Relaxed structures: Ru(0001) on YF3(111) (β-YF3 structure)

The metal film is strained to fit the substrate, and the learned potential PET-MAD placed it. DFT then relaxed the substrate's upper half and the film's two nearest planes, with the rest of the film rigid.

The substrate's slab alone (72 F and 24 Y atoms), relaxed in r2SCAN+rVV10:
96
Lattice="2.4516 7.7232 0 -12.9627 7.7232 0 0 0 28.6051" pbc="T T F"
F -8.694 6.795 5.5
F -0.987 6.795 5.5
F -11.909 9.052 5.818
F -4.202 9.052 5.818
F -0.97 3.662 6.091
F -3.184 5.338 6.112
F -6.226 11.386 6.091
F -8.44 13.062 6.112
Y -10.653 7.451 6.529
Y -2.945 7.451 6.529
F -8.822 8.984 6.56
F -1.115 8.984 6.56
F -5.092 3.462 6.693
F -10.348 11.185 6.693
Y -7.254 7.324 7.004
Y 0.453 7.324 7.004
Y -2.931 3.373 7.166
Y -8.186 11.096 7.166
F -1.231 1.601 7.388
F -5.026 6.955 7.369
F -6.487 9.325 7.388
F -10.282 14.678 7.369
Y 0.62 2.959 7.475
Y -4.636 10.682 7.475
F -6.847 5.274 7.773
F 0.86 5.274 7.773
F -9.194 6.739 8.098
F -1.487 6.739 8.098
F -10.951 8.944 8.188
F -3.244 8.944 8.188
F -1.248 3.982 8.595
F -6.503 11.705 8.595
F -3.597 4.926 8.676
F -8.853 12.649 8.676
F -3.288 2.166 9.217
F -6.89 7.483 9.17
F 0.817 7.483 9.17
F -8.543 9.89 9.217
F -5.745 3.548 9.325
F -11 11.271 9.325
Y -5.464 5.787 9.659
Y -10.72 13.51 9.659
F 0.08 1.859 9.787
F -5.176 9.582 9.787
F -11.321 7.111 9.885
F -3.614 7.111 9.885
Y -1.919 5.577 10.059
Y -7.174 13.301 10.059
Y -10.697 9.302 10.375
Y -2.99 9.302 10.375
F -7.43 5.317 10.629
F 0.277 5.317 10.629
F -8.992 7.761 10.596
F -1.285 7.761 10.596
Y -1.881 1.395 10.816
Y -7.136 9.118 10.816
F -1.584 3.598 11.156
F -6.84 11.321 11.156
F -4.062 4.945 11.255
F -5.725 7.387 11.299
F 1.982 7.387 11.299
F -9.317 12.669 11.255
F -9.019 9.959 11.784
F -1.312 9.959 11.784
F -11.381 10.891 11.873
F -3.674 10.892 11.873
F -9.351 5.908 12.283
F -1.644 5.908 12.283
F -11.125 8.141 12.361
F -3.418 8.141 12.361
F -0.513 1.879 12.712
F -5.769 9.602 12.712
Y -0.274 4.183 13.035
Y -5.529 11.907 13.035
F -6.135 5.537 13.073
F 1.572 5.537 13.073
F -7.584 7.918 13.117
F 0.124 7.918 13.117
Y -4.435 3.765 13.304
Y -9.691 11.488 13.304
Y -5.356 7.541 13.453
Y 2.351 7.541 13.453
F -2.274 3.677 13.788
F -7.53 11.401 13.788
F -3.791 5.882 13.887
Y -9.668 7.421 13.922
Y -1.961 7.421 13.922
F -9.046 13.605 13.887
F -9.432 9.53 14.356
F -1.725 9.53 14.356
F -11.64 11.208 14.4
F -3.933 11.208 14.4
F -8.424 5.815 14.663
F -0.717 5.815 14.663
F -11.624 8.066 14.96
F -3.917 8.066 14.96

The strained film alone (72 Ru atoms), relaxed in r2SCAN+rVV10:
72
Lattice="2.4516 7.7232 0 -12.9627 7.7232 0 0 0 28.6051" pbc="T T F"
Ru -1.589 2.415 17.178
Ru -6.182 4.132 17.178
Ru -3.477 4.561 17.178
Ru -0.772 4.99 17.178
Ru -8.07 6.277 17.178
Ru -5.365 6.706 17.178
Ru -2.66 7.135 17.178
Ru 0.046 7.564 17.178
Ru -12.663 7.993 17.178
Ru -9.958 8.422 17.178
Ru -7.253 8.851 17.178
Ru -4.548 9.28 17.178
Ru -1.842 9.709 17.178
Ru -11.846 10.568 17.178
Ru -9.141 10.997 17.178
Ru -6.436 11.426 17.178
Ru -11.029 13.142 17.178
Ru -8.324 13.571 17.178
Ru -1.2 0.857 19.194
Ru -3.088 3.002 19.194
Ru -0.382 3.431 19.194
Ru -7.681 4.718 19.194
Ru -4.976 5.147 19.194
Ru -2.27 5.576 19.194
Ru 0.435 6.005 19.194
Ru -9.569 6.864 19.194
Ru -6.864 7.293 19.194
Ru -4.159 7.722 19.194
Ru -1.453 8.151 19.194
Ru -11.457 9.009 19.194
Ru -8.752 9.438 19.194
Ru -6.047 9.867 19.194
Ru -3.341 10.296 19.194
Ru -10.64 11.583 19.194
Ru -7.935 12.012 19.194
Ru -9.823 14.158 19.194
Ru -1.587 2.41 21.284
Ru -6.18 4.126 21.284
Ru -3.475 4.555 21.284
Ru -0.77 4.984 21.284
Ru -8.068 6.272 21.284
Ru -5.363 6.701 21.284
Ru -2.658 7.13 21.284
Ru 0.048 7.559 21.284
Ru -12.661 7.988 21.284
Ru -9.956 8.417 21.284
Ru -7.251 8.846 21.284
Ru -4.546 9.275 21.284
Ru -1.84 9.704 21.284
Ru -11.844 10.562 21.284
Ru -9.139 10.991 21.284
Ru -6.434 11.42 21.284
Ru -11.027 13.137 21.284
Ru -8.322 13.566 21.284
Ru -1.23 0.837 23.412
Ru -3.118 2.982 23.412
Ru -0.413 3.411 23.412
Ru -7.711 4.698 23.412
Ru -5.006 5.127 23.412
Ru -2.301 5.557 23.412
Ru 0.405 5.986 23.412
Ru -9.599 6.844 23.412
Ru -6.894 7.273 23.412
Ru -4.189 7.702 23.412
Ru -1.483 8.131 23.412
Ru -11.487 8.989 23.412
Ru -8.782 9.418 23.412
Ru -6.077 9.847 23.412
Ru -3.372 10.276 23.412
Ru -10.67 11.563 23.412
Ru -7.965 11.993 23.412
Ru -9.853 14.138 23.412
